Relaxed structures from a DFT study of these cases:
- HfCl4 adsorbed on a full inhibitor layer of HCOOH (bound by HCOOH → CHO2* + ½ H2; 7.4 per nm²) on bare W(110)
- the reaction HfCl4 → HfCl3* + Cl* at a full inhibitor layer of HCOOH (bound by HCOOH → CHO2* + ½ H2; 7.4 per nm²) on bare W(110)
- the reaction [CHO2]* + HfCl4 → Cl* + [CHO2]HfCl3* at a full inhibitor layer of HCOOH (bound by HCOOH → CHO2* + ½ H2; 7.4 per nm²) on bare W(110)
- HfCl4 adsorbed on a full inhibitor layer of HCOOH (bound by HCOOH → CHO2* + ½ H2; 7.4 per nm²), less one molecule per cell, on bare W(110)
- the reaction HfCl4 → HfCl3* + Cl* at a full inhibitor layer of HCOOH (bound by HCOOH → CHO2* + ½ H2; 7.4 per nm²), less one molecule per cell, on bare W(110)

They can include metastable forms and reference structures, such as a clean host or a free molecule. Learned potentials proposed many of the starting structures, and made any amorphous part.

A slab (C10H10O20W84), relaxed in r2SCAN+rVV10 with the first 42 atoms held:
124
Lattice="12.9382 0 0 -5.9863 11.47 0 0 0 25" pbc="T T F"
W 3.862 0.273 6
W 11.586 0.819 6
W 6.373 1.365 6
W 1.159 1.912 6
W 8.883 2.458 6
W 3.669 3.004 6
W -1.545 3.55 6
W 6.179 4.096 6
W 0.965 4.643 6
W 8.69 5.189 6
W 3.476 5.735 6
W -1.738 6.281 6
W 5.986 6.827 6
W 0.772 7.374 6
W 8.497 7.92 6
W 3.283 8.466 6
W -1.931 9.012 6
W 5.793 9.558 6
W 0.579 10.104 6
W -4.635 10.651 6
W 3.09 11.197 6
W 0 0 8.235
W 7.724 0.546 8.235
W 2.51 1.092 8.235
W 10.235 1.639 8.235
W 5.021 2.185 8.235
W -0.193 2.731 8.235
W 7.531 3.277 8.235
W 2.317 3.823 8.235
W 10.042 4.37 8.235
W 4.828 4.916 8.235
W -0.386 5.462 8.235
W 7.338 6.008 8.235
W 2.124 6.554 8.235
W -3.09 7.101 8.235
W 4.635 7.647 8.235
W -0.579 8.193 8.235
W 7.145 8.739 8.235
W 1.931 9.285 8.235
W -3.283 9.832 8.235
W 4.441 10.378 8.235
W -0.772 10.924 8.235
W 6.376 1.38 10.449
W -1.939 8.993 10.445
W 3.866 0.262 10.459
W 11.592 0.823 10.467
W 1.168 1.904 10.474
W 8.888 2.457 10.463
W 3.665 3.002 10.47
W -1.538 3.547 10.469
W 6.178 4.096 10.472
W 0.963 4.646 10.47
W 8.695 5.188 10.463
W 3.472 5.735 10.464
W -1.739 6.285 10.469
W 5.99 6.827 10.461
W 0.767 7.37 10.469
W 8.492 7.929 10.47
W 3.286 8.466 10.467
W 5.786 9.565 10.467
W 0.58 10.1 10.466
W -4.63 10.65 10.472
W 3.084 11.201 10.465
W -0.78 10.919 12.552
W 12.914 0.042 12.676
W 7.728 0.52 12.669
W 2.506 1.078 12.708
W 10.202 1.679 12.672
W 5.044 2.145 12.668
W -0.228 2.74 12.681
W 7.516 3.283 12.661
W 2.363 3.811 12.678
W 9.999 4.382 12.672
W 4.843 4.904 12.66
W -0.348 5.468 12.682
W 7.317 6.025 12.66
W 2.151 6.518 12.678
W -3.071 7.098 12.672
W 4.627 7.676 12.671
W -0.578 8.184 12.691
W 7.146 8.726 12.671
W 1.924 9.301 12.671
W -3.275 9.844 12.694
W 4.446 10.37 12.674
O 7.29 3.16 14.747
O 5.064 5.027 14.746
O 7.099 5.951 14.744
O 7.387 8.797 14.75
O 7.971 0.576 14.757
O 2.518 1.345 14.768
O 9.955 1.611 14.75
O 5.268 2.203 14.761
O -0.27 2.993 14.759
O 2.429 3.579 14.759
O 9.929 4.613 14.752
O -0.316 5.229 14.761
O 2.396 6.593 14.755
O -3.131 6.844 14.75
O 4.386 7.617 14.752
O -0.367 8.402 14.771
O 1.712 9.228 14.757
O -3.501 9.69 14.761
O 4.685 10.458 14.753
O 6.693 11.444 14.758
C 8.966 1.092 15.332
C 2.494 2.464 15.345
C 6.289 2.659 15.333
C -0.294 4.109 15.34
C 6.074 5.518 15.325
C 9.837 5.728 15.332
C 3.389 7.109 15.332
C 0.673 8.821 15.344
C -4.517 9.222 15.335
C 5.689 10.949 15.334
H 8.973 1.089 16.428
H 2.53 2.467 16.439
H 6.316 2.616 16.428
H -0.296 4.108 16.436
H 6.054 5.567 16.42
H 9.783 5.727 16.425
H 3.386 7.118 16.428
H 0.669 8.843 16.439
H -4.505 9.184 16.429
H 5.688 10.946 16.429

A slab (C10Cl4H10HfO20W84), relaxed in r2SCAN+rVV10 with the first 42 atoms held:
129
Lattice="12.9382 0 0 -5.9863 11.47 0 0 0 25" pbc="T T F"
W 3.862 0.273 6
W 11.586 0.819 6
W 6.373 1.365 6
W 1.159 1.912 6
W 8.883 2.458 6
W 3.669 3.004 6
W -1.545 3.55 6
W 6.179 4.096 6
W 0.965 4.643 6
W 8.69 5.189 6
W 3.476 5.735 6
W -1.738 6.281 6
W 5.986 6.827 6
W 0.772 7.374 6
W 8.497 7.92 6
W 3.283 8.466 6
W -1.931 9.012 6
W 5.793 9.558 6
W 0.579 10.104 6
W -4.635 10.651 6
W 3.09 11.197 6
W 0 0 8.235
W 7.724 0.546 8.235
W 2.51 1.092 8.235
W 10.235 1.639 8.235
W 5.021 2.185 8.235
W -0.193 2.731 8.235
W 7.531 3.277 8.235
W 2.317 3.823 8.235
W 10.042 4.37 8.235
W 4.828 4.916 8.235
W -0.386 5.462 8.235
W 7.338 6.008 8.235
W 2.124 6.554 8.235
W -3.09 7.101 8.235
W 4.635 7.647 8.235
W -0.579 8.193 8.235
W 7.145 8.739 8.235
W 1.931 9.285 8.235
W -3.283 9.832 8.235
W 4.441 10.378 8.235
W -0.772 10.924 8.235
W 6.372 1.377 10.448
W 3.866 0.28 10.471
W 11.598 0.816 10.473
W 1.168 1.9 10.483
W 8.889 2.455 10.468
W 3.668 3.011 10.456
W -1.538 3.542 10.466
W 6.179 4.095 10.469
W 0.961 4.644 10.465
W 8.695 5.186 10.466
W 3.472 5.739 10.456
W -1.747 6.285 10.464
W 5.991 6.828 10.464
W 0.765 7.373 10.463
W 8.49 7.921 10.458
W 3.288 8.468 10.462
W -1.948 9.007 10.47
W 5.792 9.562 10.472
W 0.589 10.103 10.459
W -4.636 10.643 10.485
W 3.086 11.2 10.467
W -0.751 10.966 12.588
W -0.009 0.016 12.699
W 7.715 0.516 12.68
W 2.465 1.117 12.676
W 10.212 1.678 12.679
W 5.027 2.174 12.667
W -0.239 2.729 12.684
W 7.508 3.278 12.667
W 2.362 3.814 12.653
W 9.995 4.383 12.67
W 4.84 4.91 12.655
W -0.358 5.461 12.666
W 7.319 6.011 12.65
W 2.157 6.525 12.665
W -3.077 7.119 12.695
W 4.609 7.671 12.662
W -0.552 8.137 12.664
W 7.166 8.744 12.677
W 1.925 9.302 12.67
W -3.273 9.807 12.662
W 4.45 10.371 12.664
O -0.267 3.029 14.731
O 7.252 3.129 14.749
O 2.48 3.661 14.738
O 9.923 4.622 14.749
O 5.05 5.027 14.736
O -0.333 5.257 14.731
O 7.113 5.878 14.736
O 2.388 6.589 14.739
O 4.373 7.614 14.744
O -0.287 8.185 14.734
O 7.085 8.505 14.737
O 1.688 9.225 14.746
O 4.657 10.483 14.75
Cl -1.919 10.574 14.68
O 7.975 0.584 14.752
O 9.951 1.628 14.753
O 5.212 2.216 14.752
O -3.148 6.853 14.765
O 2.263 1.452 15.021
O 6.702 11.379 14.977
C 8.955 1.124 15.336
C 6.244 2.637 15.335
C -0.314 4.143 15.321
C 6.077 5.477 15.32
C 9.833 5.731 15.341
C 3.379 7.102 15.325
C 0.693 8.703 15.324
C 5.584 10.934 15.445
C 2.481 2.649 15.455
C 7.799 8.707 15.729
O -4.283 9.65 15.792
H 8.938 1.155 16.429
H 6.269 2.57 16.427
H -0.334 4.135 16.412
H 6.061 5.513 16.415
H 9.792 5.721 16.435
H 3.373 7.105 16.42
H 0.684 8.704 16.419
H 2.67 2.772 16.523
H 5.457 10.948 16.53
Hf 1.45 0.039 16.625
H 7.679 8.063 16.606
Cl 0.221 1.864 17.555
Cl 3.475 0.368 17.764
Cl 7.324 10.21 18.346
